Relaxed crystal structures

K2FeF5 (Pnma), relaxed in r2SCAN+U:
{"group": "Pnma", "cell": {"a": 7.327, "b": 5.662, "c": 11.517}, "sites": [["K", "4c", 0.0172, 0.25, 0.223], ["K", "4c", 0.3414, 0.25, 0.9151], ["Fe", "4c", 0.3278, 0.25, 0.5632], ["F", "4a", 0, 0, 0], ["F", "4c", 0.22, 0.25, 0.4097], ["F", "4c", 0.476, 0.25, 0.698], ["F", "8d", 0.1742, 0.003, 0.6151]]}

KFePdF6 (F-43m), relaxed in r2SCAN+U:
{"group": "F-43m", "cell": {"a": 8.167}, "sites": [["K", "4a", 0, 0, 0], ["Fe", "4c", 0.25, 0.25, 0.25], ["Pd", "4d", 0.75, 0.75, 0.75], ["F", "24g", 0.0136, 0.25, 0.25]]}

KFePdF6 (P4/nmm), relaxed in r2SCAN+U:
{"group": "P4/nmm", "origin": 2, "cell": {"a": 5.775, "c": 8.195}, "sites": [["K", "2a", 0.75, 0.25, 0], ["Fe", "2c", 0.25, 0.25, 0.2573], ["Pd", "2c", 0.25, 0.25, 0.7431], ["F", "2c", 0.25, 0.25, 0.0099], ["F", "2c", 0.25, 0.25, 0.4848], ["F", "8j", 0.486, 0.486, 0.2333]]}

CuFeF6 (Pn-3), relaxed in r2SCAN+U:
{"group": "Pn-3", "origin": 2, "cell": {"a": 7.365}, "sites": [["Fe", "4b", 0, 0, 0], ["Cu", "4c", 0.5, 0.5, 0.5], ["F", "24h", 0.252, 0.4518, 0.5411]]}

CuFeF6 (P42/n), relaxed in r2SCAN+U:
{"group": "P4_2/n", "origin": 2, "cell": {"a": 7.349, "c": 7.338}, "sites": [["Fe", "4c", 0, 0, 0], ["Cu", "4d", 0, 0, 0.5], ["F", "8g", 0.2521, 0.0421, 0.0542], ["F", "8g", 0.9494, 0.252, 0.0391], ["F", "8g", 0.9527, 0.9532, 0.2521]]}
